Relaxed surfaces of Mo3N2Ge2 (P-6m2)

Miller indices refer to the conventional cell with roughly a = 2.9 Å, c = 12.4 Å. A slab's termination, or an adsorbate's site, needn't be the most stable one. Unless it was free, the lattice is the bulk crystal's, which may come from another functional.

A (0001) slab (2 Ge, 3 Mo and 2 N atoms), relaxed in r2SCAN:
7
Lattice="2.9387 0 0 -1.4693 2.545 0 0 0 24.0219" pbc="T T F"
Ge 1.469 0.848 6.996
Mo 0 0 9.241
N 0 1.697 10.627
Mo 0 0 12.011
N 0 1.697 13.395
Mo 0 0 14.781
Ge 1.469 0.848 17.026

A (0001) slab with CO added as an adsorbate (1 C, 6 Ge, 9 Mo, 6 N and 1 O atoms), relaxed in r2SCAN with the first 12 atoms held:
23
Lattice="0 5.0899 0 -4.408 2.545 0 0 0 24.0219" pbc="T T F"
Ge -1.469 0.848 5.746
Ge -2.939 3.393 5.746
Ge 0 3.393 5.746
Mo 0 0 7.991
Mo -1.469 2.545 7.991
Mo -2.939 5.09 7.991
N -2.939 1.697 9.377
N 0 1.697 9.377
N -1.469 4.242 9.377
Mo 0 0 10.761
Mo -1.469 2.545 10.761
Mo -2.939 5.09 10.761
N -2.939 1.697 12.139
N 0 1.697 12.135
N -1.469 4.242 12.136
Mo -4.384 2.532 13.535
Mo -1.494 2.532 13.535
Mo -2.939 5.119 13.535
Ge -1.391 0.803 15.646
Ge -0.078 3.348 15.645
Ge -2.939 3.483 15.644
C -2.941 1.701 17.09
O -2.941 1.701 18.254

A (0001) slab with CO added as an adsorbate (1 C, 6 Ge, 9 Mo, 6 N and 1 O atoms), relaxed in r2SCAN with the first 12 atoms held:
23
Lattice="0 5.0899 0 -4.408 2.545 0 0 0 24.0219" pbc="T T F"
Ge -1.469 0.848 5.746
Ge -2.939 3.393 5.746
Ge 0 3.393 5.746
Mo 0 0 7.991
Mo -1.469 2.545 7.991
Mo -2.939 5.09 7.991
N -2.939 1.697 9.377
N 0 1.697 9.377
N -1.469 4.242 9.377
Mo 0 0 10.761
Mo -1.469 2.545 10.761
Mo -2.939 5.09 10.761
N -2.938 1.698 12.144
N -4.407 4.24 12.144
N -1.47 4.241 12.144
Mo -1.467 2.544 13.53
Mo -2.938 5.093 13.53
Mo -0.002 5.088 13.531
Ge -2.936 3.393 15.761
Ge -0.001 3.392 15.786
Ge -1.471 5.938 15.785
C -3.476 3.489 19.374
O -2.801 4.312 19.744

A (0001) slab (6 Ge, 9 Mo and 6 N atoms), relaxed in HSE06+D4 with the first 12 atoms held:
21
Lattice="0 5.0899 0 -4.408 2.545 0 0 0 24.0219" pbc="T T F"
Ge -1.469 0.848 5.746
Ge -2.939 3.393 5.746
Ge 0 3.393 5.746
Mo 0 0 7.991
Mo -1.469 2.545 7.991
Mo -2.939 5.09 7.991
N -2.939 1.697 9.377
N 0 1.697 9.377
N -1.469 4.242 9.377
Mo 0 0 10.761
Mo -1.469 2.545 10.761
Mo -2.939 5.09 10.761
N -2.939 1.697 12.111
N 0 1.697 12.111
N -1.469 4.242 12.111
Mo 0 0 13.463
Mo -1.469 2.545 13.463
Mo -2.939 5.09 13.463
Ge -1.469 0.848 15.693
Ge -2.939 3.393 15.693
Ge 0 3.393 15.693

A (0001) slab with CO added as an adsorbate (1 C, 6 Ge, 9 Mo, 6 N and 1 O atoms), relaxed in HSE06+D4 with the first 12 atoms held:
23
Lattice="0 5.0899 0 -4.408 2.545 0 0 0 24.0219" pbc="T T F"
Ge -1.469 0.848 5.746
Ge -2.939 3.393 5.746
Ge 0 3.393 5.746
Mo 0 0 7.991
Mo -1.469 2.545 7.991
Mo -2.939 5.09 7.991
N -2.939 1.697 9.377
N 0 1.697 9.377
N -1.469 4.242 9.377
Mo 0 0 10.761
Mo -1.469 2.545 10.761
Mo -2.939 5.09 10.761
N -2.939 1.697 12.1
N 0 1.697 12.104
N -1.469 4.242 12.104
Mo -4.386 2.532 13.461
Mo -1.492 2.532 13.461
Mo -2.939 5.116 13.461
Ge -1.387 0.801 15.576
Ge -0.082 3.346 15.576
Ge -2.939 3.488 15.575
C -2.94 1.7 17.01
O -2.941 1.7 18.167
